Relaxed structures: amorphous SiO2/HfO2 with an oxide layer of 50% Ba and 50% Be

Each slab has the added oxide between SiO2 below and HfO2 above. Learned potentials melted, quenched and relaxed it. DFT then relaxed only its middle, for up to 12 steps.

A slab (Ba4Be4Hf24O104Si24), relaxed in r2SCAN:
160
Lattice="10.5 0 0 0 10.5 0 0 0 29" pbc="T T F"
O 1.267 0.123 5.442
O 0.49 7.967 5.546
O 6.557 0.323 5.636
O 2.345 2.781 5.614
O 9.202 10.196 5.683
O 3.813 0.568 5.754
O 9.549 5.747 5.934
O 5.148 8.707 6.043
Si 0.176 9.542 6.014
Si 2.338 1.19 6.071
O 1.743 5.409 6.099
O 7.135 4.186 6.26
O 4.388 4.452 6.327
Si 0.481 6.482 6.332
Si 5.132 10.328 6.299
O 7.004 6.656 6.355
Si 2.765 4.144 6.469
Si 8.097 5.47 6.635
Si 7.849 10.387 6.567
Si 6.256 7.944 6.974
Si 5.749 4.013 7.15
O 7.51 8.94 7.238
O 0.181 9.492 7.628
O 1.971 1.234 7.655
O 5.652 2.505 7.704
O 7.8 0.941 7.829
O 5.297 0.058 7.925
O 0.517 6.892 7.906
O 2.685 3.723 8.039
O 8.501 5.274 8.211
O 5.387 7.601 8.305
Si 6.307 1.23 8.476
O 5.978 4.854 8.541
Si 0.326 8.301 8.696
Si 2.272 2.344 8.784
Si 7.377 5.068 9.357
O 9.502 8.277 9.624
O 1.63 8.544 9.632
O 3.295 1.595 9.815
O 1.11 2.92 9.829
Si 5.681 7.309 9.868
O 6.312 1.249 10.071
O 7.053 6.449 10.15
O 7.846 3.851 10.274
O 4.431 6.499 10.442
O 5.942 8.697 10.677
O 2.543 4.82 11.01
Si 9.503 7.933 11.2
Si 1.787 8.718 11.233
Si 1.504 3.602 11.279
Si 3.058 1.159 11.369
O 9.713 6.354 11.364
Si 3.44 6.052 11.629
O 2.422 10.171 11.566
Si 6.047 1.278 11.669
Si 8.056 3.217 11.775
O 9.105 2.067 11.94
O 2.494 7.424 11.887
O 0.27 8.764 11.852
O 8.272 8.531 12.022
O 4.496 1.104 12.073
O 2.146 2.305 12.082
Si 6.671 8.881 12.123
O 6.566 2.689 12.234
O 0.407 4.25 12.29
O 6.761 0.012 12.415
Si 9.745 5.342 12.645
O 8.323 4.553 12.719
O 4.038 5.66 13.034
O 6.001 8.116 13.317
Ba 9.696 0.251 13.556
O 10.011 6.167 13.975
Ba 6.177 5.746 14.57
Ba 2.102 6.235 14.697
Be 9.594 7.431 14.854
O 5.609 2.374 15.012
O 0.161 8.498 15.047
Ba 5.315 9.786 15.157
Be 4.096 2.46 15.405
O 8.217 7.505 15.545
O 7.829 0.967 15.616
O 3.447 1.056 15.592
Si 7.009 2.38 15.747
O 7.836 3.767 15.669
O 0.594 0.586 15.949
O 3.466 3.787 15.857
O 3.63 7.923 15.866
Be 0.351 9.493 16.204
Be 0.267 1.914 16.537
Hf 2.629 0.644 17.29
O 9.476 2.317 17.344
O 9.499 9.445 17.316
O 6.815 2.333 17.437
O 1.454 2.522 17.37
O 9.541 5.816 17.356
O 1.554 9.227 17.375
O 6.936 9.343 17.447
O 1.782 5.909 17.474
O 4.264 5.861 17.495
O 6.99 5.867 17.456
Hf 8.297 7.572 17.508
Hf 8.221 0.522 17.713
Hf 8.319 4.252 17.669
Hf 3.117 7.667 17.713
Hf 3.078 4.164 17.753
O 4.098 9.788 17.94
O 3.939 2.063 18.136
Hf 0.397 5.9 18.959
Hf 5.634 5.901 18.977
Hf 5.697 9.253 19.041
Hf 0.333 9.351 19.038
Hf 0.302 2.4 19.094
Hf 5.604 2.508 19.083
O 9.722 7.625 19.085
O 9.583 0.623 19.246
O 9.711 4.126 19.205
O 4.514 7.618 19.232
O 4.517 4.193 19.283
O 1.669 0.635 19.383
O 6.748 0.633 19.396
O 7.037 4.095 19.392
O 7.024 7.628 19.42
O 1.728 4.093 19.468
O 1.72 7.667 19.485
O 0.583 2.379 21.13
O 5.829 2.384 21.135
O 0.574 5.882 21.134
O 5.826 5.878 21.12
O 0.576 9.373 21.135
O 5.829 9.374 21.128
O 3.107 2.377 21.329
O 8.355 2.381 21.323
O 3.1 5.878 21.322
O 8.353 5.881 21.332
O 3.104 9.376 21.323
O 8.354 9.382 21.336
Hf 1.991 0.627 21.614
Hf 7.242 0.631 21.619
Hf 1.99 4.128 21.613
Hf 7.239 4.131 21.613
Hf 1.986 7.628 21.617
Hf 7.241 7.63 21.614
Hf 4.575 2.378 22.718
Hf 9.826 2.38 22.712
Hf 4.577 5.877 22.705
Hf 9.824 5.88 22.721
Hf 4.575 9.375 22.711
Hf 9.827 9.379 22.722
O 0.62 0.63 23.085
O 3.429 0.626 23.142
O 5.868 0.627 23.086
O 8.68 0.636 23.147
O 0.619 4.131 23.085
O 3.428 4.129 23.139
O 5.869 4.135 23.086
O 8.677 4.128 23.142
O 0.618 7.63 23.095
O 3.428 7.628 23.138
O 5.868 7.624 23.081
O 8.677 7.631 23.147

A slab (Ba4Be4Hf24O104Si24), relaxed in r2SCAN:
160
Lattice="10.5 0 0 0 10.5 0 0 0 29" pbc="T T F"
O 7.506 3.908 5.277
O 5.923 6.235 5.467
O 10.264 2.8 5.555
Si 6.281 4.722 6.038
Si 8.931 3.667 6.063
O 4.933 3.802 6.11
O 3.517 6.931 6.096
O 5.306 8.948 6.109
O 1.143 0.468 6.185
O 2.437 2.69 6.191
Si 5.055 7.336 6.333
O 4.754 1.205 6.403
O 9.44 5.187 6.373
Si 0.943 2.064 6.47
O 1.452 8.335 6.591
Si 3.985 2.627 6.74
O 1.377 5.684 6.916
Si 2.263 7.018 7.099
Si 4.836 10.209 7.067
Si 1.723 9.815 7.17
O 8.547 2.899 7.446
O 6.855 5.044 7.528
O 3.308 9.922 7.495
Si 10.419 5.594 7.595
O 5.298 7.05 7.92
O 0.447 2.175 8.04
O 3.798 2.827 8.344
O 10.167 6.987 8.371
O 5.816 10.239 8.373
Si 6.586 6.3 8.512
Si 9.658 3 8.625
O 7.691 7.498 8.577
O 1.031 9.946 8.591
O 2.628 7.058 8.68
O 10.247 4.505 8.777
O 4.441 5.013 9.169
O 6.054 2.319 9.344
Si 9.087 7.557 9.389
Si 4.8 3.437 9.458
Si 5.534 0.766 9.648
Si 3.199 5.929 9.738
O 9.474 9.026 9.895
O 9.113 2.454 10.013
O 3.948 1.064 10.104
O 6.622 5.809 10.094
Si 0.533 9.623 10.115
O 2.086 4.901 10.365
O 9.036 6.569 10.673
O 1.374 8.3 10.671
O 3.711 6.897 10.91
O 6.048 0.02 11.039
O 4.509 3.353 11.071
O 0.415 0.188 11.259
Si 7.761 5.784 11.271
Si 3.639 2.015 11.411
O 3.597 9.446 11.406
Si 9.119 3.035 11.538
Si 2.745 8.083 11.474
O 7.974 4.224 11.613
O 2.21 2.607 11.828
O 0.013 3.839 11.786
Si 1.592 4.173 11.753
Si 4.835 10.165 12.146
O 8.645 1.973 12.604
O 4.288 1.173 12.652
O 7.455 6.498 12.694
Ba 8.841 9.94 12.678
O 2.521 7.649 13.011
O 2.049 4.941 13.068
O 5.228 9.285 13.392
Be 2.24 6.27 13.79
Ba 6.67 3.065 14.031
Si 8.277 6.691 14.143
O 9.85 6.886 14.17
Ba 1.468 1.763 14.615
Hf 3.711 8.519 14.602
O 9.888 0.284 14.905
O 7.466 7.854 14.92
O 2.499 9.882 14.951
O 7.799 5.382 15.096
O 2.706 6.698 15.201
O 7.285 0.809 15.484
O 8.918 2.726 15.537
Si 8.847 1.1 15.844
O 0.756 4.005 16.066
O 5.039 8.406 16.081
Hf 9.399 4.567 16.248
O 5.472 2.576 16.336
O 4.853 5.539 16.281
Hf 6.39 6.863 16.336
Ba 0.604 8.425 16.309
Be 6.143 1.155 16.478
Be 3.365 6.129 16.582
O 9.33 0.742 17.374
O 10.179 6.151 17.456
O 3.254 7.439 17.576
O 5.914 0.247 17.704
O 2.895 4.957 17.738
Hf 5.111 3.901 17.783
O 6.852 5.266 17.766
O 3.005 10.194 17.848
O 9.351 3.839 18.084
Hf 1.078 4.038 18.081
O 6.543 7.848 18.064
Hf 4.607 9.052 18.096
O 1.582 2.24 18.349
Be 7.925 4.265 18.724
O 6.839 3.079 18.846
O 9.437 8.586 18.757
O 4.342 2.378 18.963
Hf 9.661 10.475 19.152
Hf 2.786 0.974 19.305
Hf 2.908 6.519 19.34
Hf 6.147 1.286 19.425
Hf 10.076 6.792 19.379
Hf 6.261 6.476 19.496
O 1.306 7.661 19.457
O 4.743 5.159 19.69
O 4.571 7.734 19.71
O 1.064 5.141 19.817
O 1.029 0.031 19.912
O 7.875 0.18 19.926
O 8.122 5.472 19.876
O 4.603 10.429 19.92
O 2.814 6.454 21.534
O 6.312 6.458 21.534
O 9.818 6.454 21.538
O 2.815 1.206 21.55
O 6.316 1.21 21.55
O 9.817 1.205 21.552
O 2.815 3.924 21.735
O 6.317 3.929 21.737
O 9.819 3.924 21.733
O 2.815 9.179 21.742
O 6.317 9.183 21.745
O 9.815 9.179 21.741
Hf 1.068 5.041 22.016
Hf 4.565 5.04 22.016
Hf 8.069 5.04 22.014
Hf 1.066 10.293 22.033
Hf 4.566 10.293 22.032
Hf 8.067 10.294 22.035
Hf 2.816 2.456 23.133
Hf 6.317 2.458 23.132
Hf 9.818 2.458 23.132
Hf 2.814 7.7 23.123
Hf 6.315 7.701 23.123
Hf 9.815 7.702 23.125
O 1.069 1.159 23.509
O 4.567 1.159 23.508
O 8.067 1.161 23.509
O 4.565 3.601 23.549
O 8.069 3.603 23.547
O 1.069 6.405 23.493
O 4.564 6.403 23.491
O 8.064 6.406 23.487
O 1.066 3.603 23.551
O 1.064 8.846 23.555
O 4.564 8.845 23.553
O 8.066 8.847 23.556

A slab (Ba4Be4Hf24O104Si24), relaxed in r2SCAN:
160
Lattice="10.5 0 0 0 10.5 0 0 0 29" pbc="T T F"
O 0.204 5.249 5.488
O 2.096 7.242 5.622
O 9.776 2.42 5.743
O 10 7.893 5.844
O 7.37 8.236 5.827
O 7.091 1.838 5.889
O 4.869 7.239 5.958
O 8.949 10.359 5.952
Si 0.604 6.722 6.109
Si 10.411 3.842 6.325
Si 8.625 1.405 6.375
Si 8.78 8.806 6.425
O 4.255 3.054 6.494
Si 3.409 7.758 6.466
O 3.461 9.398 6.491
Si 6.324 7.329 6.679
Si 5.748 2.313 6.776
O 1.421 3.504 6.908
O 7.015 5.874 6.869
O 9.135 4.276 7.238
O 5.224 0.851 7.298
Si 2.862 2.906 7.415
Si 3.783 0.12 7.522
O 2.651 1.291 7.484
O 6.499 3.457 7.648
Si 7.624 4.631 7.692
O 0.657 6.54 7.726
O 3.221 7.095 7.945
O 8.755 1.414 8.018
O 6.136 8.044 8.143
O 8.639 8.682 8.074
Si 1.826 6.92 8.768
O 3.176 3.6 8.873
Si 7.291 8.768 9.033
O 3.758 9.966 8.983
O 7.843 4.937 9.256
O 7.026 10.352 9.281
Si 8.181 1.015 9.459
O 1.681 8.366 9.546
O 1.743 5.697 9.797
O 7.465 2.33 10.08
Si 2.627 9.575 10.106
Si 2.577 4.368 10.153
O 1.806 0.458 10.389
O 7.595 8.031 10.414
O 9.333 0.501 10.457
Si 7.615 3.904 10.52
O 1.588 3.267 10.829
O 3.849 4.972 10.921
O 6.218 4.08 11.337
Si 1.752 1.725 11.427
O 3.456 9.143 11.446
O 8.871 4.109 11.492
O 5.897 6.631 11.761
Si 5.145 5.192 11.869
Si 7.278 7.505 11.924
Si 9.503 0.612 12.089
Ba 5.489 0.903 12.13
O 0.362 1.514 12.308
O 3.067 1.857 12.312
O 8.432 6.513 12.509
O 8.064 0.939 12.756
Si 8.998 4.989 12.871
O 7.094 8.8 12.89
O 9.665 9.697 12.891
O 1.47 8.407 13.043
Si 3.012 8.732 13.013
O 4.542 4.941 13.332
O 10.454 4.961 13.492
O 3.934 7.545 13.588
Be 8.125 9.955 13.556
Be 0.266 8.997 13.722
O 3.396 10.1 13.836
O 7.891 4.327 13.886
Ba 2.141 3.472 14.101
Be 3.865 6.098 14.08
O 5.475 0.608 14.849
Si 3.923 0.294 15.227
O 0.027 8.884 15.218
O 7.898 10.092 15.184
Ba 6.025 8.233 15.253
Si 7.474 4.006 15.413
O 3.227 5.678 15.407
Be 6.81 0.832 15.7
O 3.082 1.593 15.707
O 7.315 2.405 15.735
O 6.254 5.029 15.81
Ba 0.357 6.15 15.752
O 3.875 9.653 16.365
O 8.706 4.366 16.46
Hf 9.247 9.337 16.574
O 8.53 7.462 16.708
Hf 4.48 5.518 16.968
O 9.453 0.772 17.342
O 6.692 0.596 17.379
O 1.328 3.636 17.358
O 4.106 3.632 17.458
O 6.079 6.917 17.451
O 1.094 7.791 17.502
Hf 2.682 2.166 17.707
O 1.661 0.338 17.752
Hf 8.002 2.2 17.818
Hf 7.793 5.808 17.787
O 3.666 7.195 17.799
Hf 2.709 8.95 17.908
O 6.831 3.923 18.121
O 9.707 5.706 18.607
O 9.679 9.198 18.767
O 4.264 1.691 18.994
Hf 0.149 0.521 19.067
O 9.558 2.485 19.123
Hf 0.452 4.046 19.127
Hf 5.743 0.181 19.161
Hf 5.269 3.512 19.247
O 4.621 5.401 19.179
Hf 0.222 7.449 19.223
O 4.307 9.249 19.155
Hf 5.334 7.376 19.263
O 6.864 1.957 19.625
O 1.617 2.244 19.579
O 1.507 5.702 19.692
O 7.112 6.058 19.658
O 6.79 9.045 19.654
O 1.603 9.074 19.694
O 0.455 0.398 21.292
O 5.703 0.396 21.293
O 0.454 3.896 21.29
O 5.703 3.897 21.295
O 0.453 7.402 21.291
O 5.704 7.396 21.291
O 2.983 0.401 21.486
O 8.233 0.394 21.492
O 2.982 3.9 21.488
O 8.23 3.893 21.488
O 2.981 7.402 21.484
O 8.232 7.398 21.49
Hf 1.868 2.15 21.775
Hf 7.117 2.144 21.778
Hf 7.118 5.645 21.777
Hf 1.868 5.651 21.772
Hf 7.117 9.146 21.778
Hf 1.865 9.151 21.773
Hf 4.451 0.398 22.878
Hf 9.705 0.396 22.88
Hf 4.454 3.898 22.88
Hf 9.705 3.895 22.875
Hf 4.451 7.399 22.875
Hf 9.704 7.398 22.878
O 0.499 2.149 23.248
O 0.5 5.65 23.245
O 5.742 9.146 23.245
O 0.496 9.151 23.247
O 5.748 2.146 23.252
O 8.558 2.147 23.305
O 3.306 2.15 23.304
O 8.56 5.645 23.3
O 3.308 5.651 23.299
O 5.75 5.65 23.251
O 8.553 9.147 23.311
O 3.301 9.15 23.302

A slab (Ba4Be4Hf24O104Si24), relaxed in r2SCAN:
160
Lattice="10.5 0 0 0 10.5 0 0 0 29" pbc="T T F"
O 5.003 0.852 5.447
O 7.592 0.254 5.456
O 8.409 8.034 5.461
O 2.281 0.068 5.733
O 10.147 10.115 5.682
O 7.334 5.437 5.834
O 4.732 4.597 5.896
O 6.743 2.852 6.002
Si 8.635 9.6 5.984
Si 6.46 1.243 6.117
Si 3.574 0.929 6.245
O 3.147 2.494 6.2
O 2.041 4.934 6.17
O 9.927 5.965 6.266
Si 8.407 6.592 6.292
Si 6.264 4.363 6.452
Si 3.355 4.049 6.585
Si 0.918 10.482 6.631
Si 0.693 5.272 7.037
O 0.814 1.424 7.353
O 8.428 9.501 7.593
O 3.861 0.274 7.721
O 6.341 0.931 7.709
O 0.218 3.897 7.702
O 7.872 6.981 7.784
O 0.94 9.397 7.835
O 5.873 8.886 7.9
O 6.105 4.55 8.083
O 3.555 4.084 8.21
O 1.153 6.205 8.265
Si 7.405 8.448 8.289
Si 0.314 2.493 8.443
Si 5.293 10.36 8.361
O 9.287 2.164 8.836
Si 4.897 4.13 9.124
Si 0.567 9.441 9.439
O 1.31 2.572 9.722
O 5.439 2.737 9.753
Si 1.301 6.663 9.78
O 9.766 10.333 9.835
O 0.296 7.931 9.916
O 7.612 8.432 9.896
O 5.1 10.286 9.934
O 2.841 6.936 10.109
Si 9.089 1.247 10.199
O 4.705 5.111 10.349
Ba 8.047 5.302 10.328
O 1.818 9.975 10.292
O 7.53 1.308 10.552
O 0.535 5.489 10.584
O 5.469 7.415 10.641
Si 6.246 2.195 11.059
Si 4.147 6.52 11.052
Si 1.069 2.41 11.333
Si 6.803 8.067 11.314
O 9.971 1.987 11.367
Si 5.016 10.252 11.556
Si 2.084 10.223 11.888
O 2.036 1.343 12.007
O 5.286 1.282 11.962
O 6.804 3.413 11.963
O 6.258 9.371 12.131
O 3.614 9.749 12.14
Si 0.414 5.121 12.175
O 7.73 7.098 12.17
O 1.242 3.714 12.261
O 9.335 4.82 12.406
O 3.798 6.593 12.551
O 1.017 9.574 12.865
O 0.739 6.262 13.2
O 9.037 0.124 13.384
O 4.557 3.999 13.358
Si 6.065 3.666 13.516
Si 10.238 9.715 13.934
Ba 9.074 2.617 14.007
Hf 9.104 6.365 13.968
O 7.085 4.82 14.151
O 9.679 8.222 14.203
O 6.426 2.304 14.362
Ba 3.101 5.545 14.661
Ba 7.076 9.894 15.15
O 9.962 5.153 15.284
O 0.228 10.33 15.352
Be 5.463 2.215 15.624
O 7.934 6.908 15.616
O 0.121 2.616 15.969
O 5.195 3.762 16.147
Hf 6.641 5.287 16.137
O 5.348 6.856 16.11
O 5.087 0.865 16.167
Be 8.766 7.395 16.79
Hf 10.254 0.929 16.961
O 8.299 1.122 17.064
O 8.025 3.932 17.082
Hf 10.035 4.228 17.079
Be 4.834 10.306 17.199
O 8.987 8.738 17.554
O 3.666 9.243 17.597
O 2.939 2.614 17.665
O 3.524 5.857 17.748
O 6.12 9.494 17.7
O 9.206 6.292 17.817
Hf 4.874 7.511 17.955
Hf 4.503 3.776 18.11
O 6.077 5.407 18.187
O 1.061 0.297 18.405
O 0.947 4.778 18.36
O 10.261 2.478 18.48
Be 9.926 7.653 18.591
O 5.966 2.61 18.715
Hf 7.908 2.372 18.779
O 0.976 7.742 18.844
Hf 7.609 9.295 19.045
Hf 2.338 9.406 19.128
Hf 1.821 2.21 19.169
Hf 2.168 5.992 19.21
Hf 7.695 5.934 19.284
O 6.4 7.601 19.291
O 8.375 0.567 19.673
O 3.166 0.68 19.734
O 3.256 4.134 19.744
O 8.504 4.154 19.716
O 3.496 7.659 19.671
O 8.847 7.689 19.783
O 2.159 2.392 21.34
O 2.156 5.896 21.345
O 2.154 9.387 21.34
O 7.407 2.395 21.351
O 7.403 5.897 21.357
O 7.402 9.39 21.353
O 4.687 2.391 21.541
O 9.934 2.393 21.546
O 4.686 5.891 21.538
O 9.932 5.892 21.545
O 4.683 9.388 21.547
O 9.93 9.388 21.549
Hf 3.574 0.639 21.824
Hf 8.822 0.64 21.835
Hf 3.572 4.14 21.823
Hf 8.82 4.141 21.838
Hf 3.569 7.639 21.826
Hf 8.816 7.641 21.84
Hf 0.912 2.389 22.929
Hf 6.157 2.389 22.935
Hf 0.907 5.889 22.931
Hf 6.151 5.89 22.938
Hf 0.91 9.387 22.93
Hf 6.155 9.388 22.938
O 2.205 0.637 23.294
O 7.452 0.642 23.306
O 2.205 4.136 23.297
O 7.452 4.137 23.312
O 2.205 7.642 23.304
O 7.452 7.644 23.318
O 5.01 0.641 23.358
O 10.265 0.64 23.358
O 5.008 4.143 23.355
O 10.264 4.143 23.36
O 5.008 7.637 23.358
O 10.263 7.637 23.362

A slab (Ba4Be4Hf24O104Si24), relaxed in r2SCAN:
160
Lattice="10.5 0 0 0 10.5 0 0 0 29" pbc="T T F"
O 1.678 7.81 5.333
O 2.26 10.498 5.566
O 1.025 2.388 5.776
O 1.518 5.007 5.831
O 9.948 6.637 5.798
O 4.038 8.484 5.985
O 7.526 5.428 6.104
Si 1.042 6.544 6.115
Si 2.509 8.99 6.091
Si 2.102 1.363 6.441
O 3.497 2.172 6.431
O 5.747 3.474 6.506
O 9.637 4.157 6.524
O 5.216 6.1 6.466
O 5.687 0.768 6.591
Si 0.705 3.779 6.551
Si 9.001 5.64 6.653
Si 4.978 2.168 7.045
Si 6.244 4.941 6.952
Si 4.938 7.596 6.994
O 6.199 8.6 7.266
O 2.074 9.091 7.644
O 1.365 6.654 7.714
Si 6.011 10.142 7.732
O 1.629 1.094 7.989
O 8.922 6.267 8.145
O 0.963 3.523 8.153
O 7.383 0.137 8.4
O 9.574 1.588 8.449
O 4.189 7.248 8.362
O 6.573 4.87 8.559
Si 1.471 7.997 8.639
O 4.911 2.234 8.688
Si 0.591 2.062 8.793
O 4.709 10.22 8.758
O 10.448 8.305 9.066
Si 8.236 1.189 9.268
Si 9.555 6.986 9.409
O 7.461 2.575 9.539
Si 4.652 0.998 9.754
Si 6.936 4.056 9.92
Si 3.961 7.61 9.943
O 2.325 7.824 9.986
O 10.451 5.793 10.125
O 0.764 2.096 10.369
O 8.425 7.461 10.506
O 3.269 1.238 10.571
O 8.607 0.443 10.688
O 8.187 4.725 10.697
O 4.301 6.201 10.663
O 4.699 8.694 10.806
O 5.772 0.995 10.95
O 3.166 3.869 10.967
O 5.734 4.088 10.997
Si 9.613 5.055 11.313
Si 4.367 4.852 11.508
Si 3.149 2.425 11.67
Si 0.463 2.335 11.924
O 10.245 3.772 12.043
Si 8.832 7.604 12.08
O 9.742 8.956 12.175
Si 9.133 10.499 12.161
O 9.744 6.27 12.432
O 10.306 1.038 12.545
Si 5.686 1.412 12.517
O 4.357 2.323 12.739
O 1.887 2.387 12.673
O 4.099 5.246 13.042
Ba 5.23 7.769 12.982
O 6.917 2.201 13.144
O 7.736 7.524 13.232
O 8.21 0.006 13.451
O 5.427 0.121 13.471
O 7.504 4.865 13.579
Be 7.69 3.443 13.739
Ba 1.6 6.137 13.671
Be 7.829 1.287 14.297
Be 7.71 6.142 14.252
O 8.716 2.588 14.604
O 0.845 4.245 14.939
Si 5.628 0.054 15.112
O 5.603 8.937 15.287
Ba 9.259 8.708 15.412
Ba 3.171 3.212 15.469
O 7.037 0.734 15.612
O 7.851 6.554 15.687
O 4.372 0.78 15.832
O 0.887 7.153 15.823
Hf 10.062 3.178 15.903
O 0.905 1.73 16.183
Be 5.827 8.565 16.71
O 9.616 4.656 17.381
O 6.42 4.502 17.466
O 2.158 4.881 17.498
Hf 0.602 6.198 17.487
O 5.934 7.327 17.517
O 9.233 2.086 17.595
Hf 7.551 6.153 17.649
O 9.319 7.304 17.69
O 5.916 9.811 17.687
O 2.329 10.092 17.722
O 9.422 10.067 17.692
Hf 4.132 0.673 17.877
Hf 0.609 0.853 17.981
Hf 7.583 0.917 18.121
O 3.025 2.266 18.081
O 5.74 1.876 18.212
O 0.904 7.604 18.957
O 0.678 2.407 19.238
Hf 9.429 3.564 19.226
Hf 6.074 3.657 19.179
Hf 2.342 3.834 19.17
Hf 9.393 8.654 19.215
O 4.027 7.648 19.32
Hf 5.828 8.506 19.32
Hf 2.446 8.793 19.317
O 7.608 7.568 19.426
O 7.756 2.355 19.538
O 7.774 4.909 19.628
O 4.222 4.474 19.673
O 0.577 4.917 19.693
O 0.616 10.087 19.723
O 7.701 10.12 19.661
O 4.192 10.211 19.694
O 2.425 3.709 21.364
O 5.927 3.71 21.365
O 9.428 3.711 21.367
O 2.427 8.96 21.353
O 5.924 8.962 21.353
O 9.427 8.965 21.351
O 2.426 0.986 21.547
O 9.426 0.991 21.549
O 9.427 6.237 21.547
O 5.926 0.986 21.551
O 2.427 6.234 21.558
O 5.928 6.234 21.557
Hf 0.676 5.119 21.848
Hf 4.176 5.12 21.849
Hf 7.677 5.119 21.849
Hf 0.675 10.371 21.835
Hf 4.175 10.37 21.833
Hf 7.676 10.373 21.834
Hf 2.426 2.452 22.943
Hf 5.926 2.452 22.945
Hf 9.427 2.453 22.947
Hf 2.427 7.708 22.94
Hf 5.928 7.709 22.939
Hf 9.427 7.707 22.934
O 0.677 3.745 23.32
O 4.175 3.745 23.318
O 7.675 3.745 23.321
O 0.675 8.998 23.305
O 4.174 8.999 23.307
O 7.673 8.998 23.303
O 0.676 1.303 23.366
O 4.175 1.303 23.363
O 7.676 1.303 23.367
O 0.672 6.558 23.369
O 4.177 6.558 23.372
O 7.68 6.559 23.369

A slab (Ba4Be4Hf24O104Si24), relaxed in r2SCAN:
160
Lattice="10.5 0 0 0 10.5 0 0 0 29" pbc="T T F"
O 0.426 2.668 5.316
O 3.056 2.138 5.438
O 5.72 2.302 5.381
O 8.345 2.953 5.469
O 6.562 4.777 5.947
Si 6.883 3.196 6.076
Si 4.426 1.811 6.229
Si 9.728 3.36 6.177
Si 1.737 2.535 6.272
O 10.031 4.957 6.302
O 4.343 6.039 6.271
O 3.531 8.483 6.349
O 1.696 6.511 6.45
O 4.562 0.267 6.606
Si 3.181 6.99 6.851
O 1.871 3.975 7.041
Si 5.746 5.693 6.996
Si 0.891 5.282 7.142
O 1.403 1.349 7.348
O 6.633 6.939 7.484
Si 4.098 9.515 7.472
O 4.299 2.592 7.652
O 6.863 2.815 7.671
O 9.836 2.84 7.731
O 9.449 0.381 8.206
Si 0.095 1.511 8.304
O 5.412 4.876 8.357
O 5.341 8.984 8.361
Si 5.512 3.273 8.471
O 3.284 7.019 8.486
O 7.892 8.933 8.533
O 2.936 9.624 8.624
O 0.522 5.616 8.68
Si 6.588 8.017 8.688
Si 8.639 10.072 9.366
Si 2.876 8.233 9.514
O 0.51 1.748 9.845
O 5.706 2.935 10.018
O 1.412 7.763 10.004
Si 0.789 6.263 10.13
O 6.444 7.274 10.076
O 7.765 0.596 10.271
O 9.437 9.174 10.456
O 3.8 8.332 10.816
O 9.888 6.58 10.879
O 1.628 5.238 11.07
Si 1.072 1.92 11.346
O 2.68 2.184 11.322
Si 6.198 3.574 11.428
O 6.861 5.058 11.424
Si 6.627 6.663 11.545
Si 9.334 7.952 11.514
Si 7.445 0.892 11.853
O 7.273 2.523 12.053
O 0.384 3.203 12.136
O 0.758 0.551 12.162
O 7.917 7.457 12.162
O 4.849 3.671 12.29
O 6.178 0.127 12.391
Si 3.991 7.925 12.382
Si 1.301 4.543 12.527
O 5.36 7.006 12.465
Si 3.573 2.71 12.609
O 8.728 0.476 12.786
O 10.132 8.629 12.761
Be 4.776 0.099 12.991
O 2.834 7.026 13.011
Si 10.16 10.258 13.063
O 2.554 3.805 13.305
O 4.151 9.234 13.297
O 4.137 1.448 13.397
O 0.649 5.637 13.524
Be 1.524 6.964 13.761
O 0.024 10.357 14.619
O 1.261 7.909 14.949
Be 1.113 9.422 15.252
Ba 9.511 6.681 15.471
Ba 6.11 2.083 15.581
Ba 0.156 2.513 15.679
Ba 3.819 7.838 15.714
O 3.205 2.075 15.835
O 4.726 4.285 16.221
O 8.788 4.371 16.201
O 1.913 4.39 16.3
O 2.038 10.1 16.267
O 4.818 10.368 16.294
Be 3.355 0.577 16.423
Si 3.293 3.554 16.424
O 7.006 0.768 17.93
O 6.844 5.969 17.917
O 10.4 5.991 17.907
O 10.309 0.751 17.96
O 6.801 3.42 18.034
O 10.283 8.73 17.993
O 6.94 8.752 18.044
O 3.319 0.729 18.099
O 3.352 3.407 18.104
O 10.453 3.447 18.129
O 3.398 5.962 18.05
O 3.439 8.7 18.118
Hf 8.586 4.68 18.16
Hf 5.196 4.81 18.349
Hf 1.579 10.021 18.338
Hf 5.202 10.045 18.298
Hf 1.561 4.836 18.395
Hf 8.631 10.042 18.482
Hf 6.892 7.35 19.543
Hf 10.35 7.358 19.537
Hf 6.898 2.13 19.587
Hf 10.365 2.109 19.616
Hf 3.406 7.357 19.601
Hf 3.361 2.073 19.655
O 8.63 6.24 19.682
O 1.581 0.979 19.823
O 5.168 1.001 19.751
O 5.17 6.24 19.824
O 1.593 6.273 19.826
O 8.629 0.95 19.907
O 1.665 3.527 20.045
O 5.113 3.529 20.018
O 8.605 3.485 19.968
O 1.594 8.774 19.986
O 5.168 8.762 20.018
O 8.64 8.763 20.048
O 3.381 2.371 21.709
O 6.889 2.368 21.712
O 10.379 2.37 21.712
O 3.38 7.623 21.702
O 6.884 7.617 21.704
O 10.378 7.622 21.701
O 3.378 4.895 21.905
O 6.881 4.895 21.904
O 10.377 4.896 21.904
O 3.383 10.149 21.898
O 6.882 10.146 21.893
O 10.378 10.149 21.896
Hf 1.626 3.781 22.195
Hf 5.129 3.783 22.196
Hf 8.629 3.778 22.199
Hf 1.628 9.034 22.182
Hf 5.131 9.032 22.185
Hf 8.63 9.028 22.182
Hf 3.381 1.117 23.291
Hf 6.882 1.111 23.291
Hf 10.379 1.113 23.291
Hf 3.377 6.371 23.288
Hf 6.88 6.368 23.29
Hf 10.377 6.37 23.288
O 1.631 2.408 23.666
O 5.129 2.409 23.665
O 8.63 2.405 23.674
O 1.626 5.221 23.718
O 5.129 5.223 23.718
O 8.627 5.219 23.721
O 1.626 7.662 23.654
O 5.125 7.663 23.66
O 8.629 7.66 23.66
O 1.629 10.467 23.71
O 5.134 10.467 23.714
O 8.628 10.462 23.712
